Relaxed structures from a DFT study of atomic C adsorbed on Mo(110) precovered with 6.2 O per nm²

They can include metastable forms and reference structures, such as a clean host or a free molecule. Learned potentials proposed many of the starting structures, and made any amorphous part.

A slab (CMo64O7), relaxed in rev-vdW-DF2 with the first 32 atoms held:
72
Lattice="10.9074 0 0 -3.6358 10.2836 0 0 0 20" pbc="T T F"
Mo 0 0 6
Mo 2.727 0 6
Mo 5.454 0 6
Mo 8.181 0 6
Mo -0.909 2.571 6
Mo 1.818 2.571 6
Mo 4.545 2.571 6
Mo 7.272 2.571 6
Mo -1.818 5.142 6
Mo 0.909 5.142 6
Mo 3.636 5.142 6
Mo 6.363 5.142 6
Mo -2.727 7.713 6
Mo 0 7.713 6
Mo 2.727 7.713 6
Mo 5.454 7.713 6
Mo 0.909 1.285 8.226
Mo 3.636 1.285 8.226
Mo 6.363 1.285 8.226
Mo 9.089 1.285 8.226
Mo 0 3.856 8.226
Mo 2.727 3.856 8.226
Mo 5.454 3.856 8.226
Mo 8.181 3.856 8.226
Mo -0.909 6.427 8.226
Mo 1.818 6.427 8.226
Mo 4.545 6.427 8.226
Mo 7.272 6.427 8.226
Mo -1.818 8.998 8.226
Mo 0.909 8.998 8.226
Mo 3.636 8.998 8.226
Mo 6.363 8.998 8.226
Mo -0.895 2.561 10.435
Mo 1.794 2.586 10.414
Mo 4.534 2.574 10.439
Mo 7.281 2.563 10.422
Mo 2.724 7.735 10.449
Mo 5.42 7.718 10.449
Mo 0.002 0.009 10.479
Mo 2.731 0.001 10.494
Mo 5.476 0.028 10.461
Mo 8.19 0.015 10.496
Mo 0.9 5.131 10.494
Mo 3.609 5.144 10.491
Mo 6.339 5.126 10.49
Mo 9.072 5.117 10.469
Mo 0.009 7.695 10.506
Mo 8.156 7.718 10.486
Mo 3.548 1.429 12.583
Mo 1.687 6.566 12.647
Mo 0.899 1.295 12.655
Mo 9.022 1.326 12.692
Mo 6.377 1.407 12.695
Mo 8.201 3.74 12.685
Mo 0.071 3.76 12.705
Mo 2.776 3.881 12.692
Mo 5.511 3.87 12.684
Mo -1.271 6.205 12.72
Mo 7.095 6.438 12.671
Mo 4.386 6.493 12.68
Mo -1.726 8.938 12.65
Mo 6.408 8.92 12.677
Mo 3.727 8.986 12.7
Mo 1.12 9.315 12.703
C -0.043 7.738 12.951
O 1.406 4.902 13.788
O -3.128 9.903 13.789
O 7.771 0.294 13.873
O 4.912 0.628 13.883
O -1.344 4.646 13.917
O 6.872 4.835 13.852
O 4.14 4.876 13.851

A slab (CMo64O7), relaxed in rev-vdW-DF2 with the first 32 atoms held:
72
Lattice="10.9074 0 0 -3.6358 10.2836 0 0 0 20" pbc="T T F"
Mo 0 0 6
Mo 2.727 0 6
Mo 5.454 0 6
Mo 8.181 0 6
Mo -0.909 2.571 6
Mo 1.818 2.571 6
Mo 4.545 2.571 6
Mo 7.272 2.571 6
Mo -1.818 5.142 6
Mo 0.909 5.142 6
Mo 3.636 5.142 6
Mo 6.363 5.142 6
Mo -2.727 7.713 6
Mo 0 7.713 6
Mo 2.727 7.713 6
Mo 5.454 7.713 6
Mo 0.909 1.285 8.226
Mo 3.636 1.285 8.226
Mo 6.363 1.285 8.226
Mo 9.089 1.285 8.226
Mo 0 3.856 8.226
Mo 2.727 3.856 8.226
Mo 5.454 3.856 8.226
Mo 8.181 3.856 8.226
Mo -0.909 6.427 8.226
Mo 1.818 6.427 8.226
Mo 4.545 6.427 8.226
Mo 7.272 6.427 8.226
Mo -1.818 8.998 8.226
Mo 0.909 8.998 8.226
Mo 3.636 8.998 8.226
Mo 6.363 8.998 8.226
Mo 0.878 5.144 10.434
Mo 6.358 5.135 10.432
Mo -0.911 10.281 10.434
Mo 8.158 0.002 10.457
Mo 10.89 0.019 10.468
Mo -0.89 2.571 10.454
Mo 1.832 2.566 10.5
Mo 4.541 2.563 10.472
Mo 7.268 2.589 10.488
Mo 3.615 5.139 10.456
Mo -1.828 5.178 10.47
Mo -0.018 7.729 10.493
Mo 2.694 7.705 10.466
Mo 5.453 7.709 10.5
Mo 8.151 7.739 10.495
Mo 1.828 10.279 10.455
Mo 6.476 1.217 12.632
Mo 2.654 3.888 12.649
Mo 8.161 3.961 12.567
Mo 4.553 6.348 12.585
Mo 6.229 9.112 12.615
Mo 1.065 1.293 12.709
Mo 3.738 1.256 12.668
Mo 9.314 1.633 12.719
Mo 5.412 3.879 12.687
Mo -0.039 4.008 12.693
Mo 1.785 6.294 12.693
Mo -0.85 6.408 12.675
Mo 3.316 8.724 12.73
Mo 0.733 9.034 12.69
Mo -1.95 9.067 12.695
Mo 7.151 6.473 12.817
C 8.156 0.016 12.866
O 5.186 2.177 13.802
O 7.532 8.138 13.83
O 2.447 2.301 13.851
O -0.217 2.384 13.924
O 6.874 4.773 13.876
O 3.185 7.112 13.912
O -0.555 8.04 13.866

A slab (CMo64O7), relaxed in rev-vdW-DF2 with the first 32 atoms held:
72
Lattice="10.9074 0 0 -3.6358 10.2836 0 0 0 20" pbc="T T F"
Mo 0 0 6
Mo 2.727 0 6
Mo 5.454 0 6
Mo 8.181 0 6
Mo -0.909 2.571 6
Mo 1.818 2.571 6
Mo 4.545 2.571 6
Mo 7.272 2.571 6
Mo -1.818 5.142 6
Mo 0.909 5.142 6
Mo 3.636 5.142 6
Mo 6.363 5.142 6
Mo -2.727 7.713 6
Mo 0 7.713 6
Mo 2.727 7.713 6
Mo 5.454 7.713 6
Mo 0.909 1.285 8.226
Mo 3.636 1.285 8.226
Mo 6.363 1.285 8.226
Mo 9.089 1.285 8.226
Mo 0 3.856 8.226
Mo 2.727 3.856 8.226
Mo 5.454 3.856 8.226
Mo 8.181 3.856 8.226
Mo -0.909 6.427 8.226
Mo 1.818 6.427 8.226
Mo 4.545 6.427 8.226
Mo 7.272 6.427 8.226
Mo -1.818 8.998 8.226
Mo 0.909 8.998 8.226
Mo 3.636 8.998 8.226
Mo 6.363 8.998 8.226
Mo 5.461 0.008 10.424
Mo 8.193 0.006 10.424
Mo 10.881 0 10.413
Mo 9.085 5.122 10.436
Mo 3.617 5.165 10.44
Mo -0.927 10.279 10.44
Mo 1.806 2.551 10.486
Mo 4.521 2.573 10.484
Mo 7.256 2.563 10.489
Mo 9.987 2.551 10.48
Mo 6.355 5.157 10.475
Mo -2.718 7.704 10.472
Mo 0.01 7.724 10.486
Mo 2.745 7.741 10.486
Mo 5.452 7.731 10.483
Mo 0.897 5.147 10.553
Mo 2.587 3.961 12.641
Mo 7.352 6.392 12.612
Mo -1.893 9.046 12.572
Mo 0.972 1.21 12.693
Mo 9.098 1.162 12.699
Mo 3.697 1.306 12.68
Mo 6.432 1.286 12.696
Mo -0.356 3.642 12.748
Mo 5.268 3.878 12.651
Mo 8.069 3.892 12.684
Mo -0.886 6.41 12.674
Mo 4.651 6.351 12.707
Mo 2.134 6.7 12.75
Mo 6.355 8.978 12.675
Mo 0.826 9.121 12.683
Mo 3.592 9.166 12.669
C 0.866 5.191 12.915
O 2.328 2.31 13.795
O 7.766 2.291 13.849
O 5.943 7.359 13.849
O -0.571 8.084 13.781
O -0.43 2.056 13.927
O 5.06 2.293 13.86
O 2.274 8.295 13.924

A slab (Mo64O7), relaxed in rev-vdW-DF2 with the first 32 atoms held:
71
Lattice="10.9074 0 0 -3.6358 10.2836 0 0 0 20" pbc="T T F"
Mo 0 0 6
Mo 2.727 0 6
Mo 5.454 0 6
Mo 8.181 0 6
Mo -0.909 2.571 6
Mo 1.818 2.571 6
Mo 4.545 2.571 6
Mo 7.272 2.571 6
Mo -1.818 5.142 6
Mo 0.909 5.142 6
Mo 3.636 5.142 6
Mo 6.363 5.142 6
Mo -2.727 7.713 6
Mo 0 7.713 6
Mo 2.727 7.713 6
Mo 5.454 7.713 6
Mo 0.909 1.285 8.226
Mo 3.636 1.285 8.226
Mo 6.363 1.285 8.226
Mo 9.089 1.285 8.226
Mo 0 3.856 8.226
Mo 2.727 3.856 8.226
Mo 5.454 3.856 8.226
Mo 8.181 3.856 8.226
Mo -0.909 6.427 8.226
Mo 1.818 6.427 8.226
Mo 4.545 6.427 8.226
Mo 7.272 6.427 8.226
Mo -1.818 8.998 8.226
Mo 0.909 8.998 8.226
Mo 3.636 8.998 8.226
Mo 6.363 8.998 8.226
Mo 8.162 0.009 10.394
Mo 0.881 5.14 10.428
Mo -0.906 10.281 10.441
Mo 5.473 0.011 10.454
Mo 10.884 0.001 10.451
Mo 10.003 2.549 10.469
Mo 1.808 2.554 10.498
Mo 4.521 2.582 10.484
Mo 7.258 2.582 10.49
Mo 6.361 5.142 10.46
Mo -1.822 5.161 10.48
Mo 3.616 5.154 10.47
Mo 0.004 7.731 10.498
Mo 2.714 7.725 10.478
Mo 5.458 7.711 10.485
Mo 8.174 7.726 10.5
Mo 6.44 1.231 12.605
Mo 2.614 3.92 12.633
Mo 8.17 3.914 12.56
Mo 4.537 6.429 12.596
Mo 6.268 9.101 12.577
Mo 3.709 1.249 12.691
Mo 0.975 1.276 12.693
Mo 9.109 1.296 12.673
Mo -0.095 3.924 12.693
Mo 5.4 3.884 12.728
Mo 1.826 6.343 12.7
Mo -0.807 6.38 12.652
Mo 0.79 9.044 12.686
Mo 3.605 9.037 12.668
Mo -1.917 9.053 12.7
Mo 7.126 6.445 12.847
O 5.122 2.195 13.832
O -0.482 2.301 13.84
O 2.353 2.298 13.82
O 3.098 7.415 13.816
O -0.527 8.042 13.841
O 7.562 8.117 13.836
O 6.896 4.75 13.883
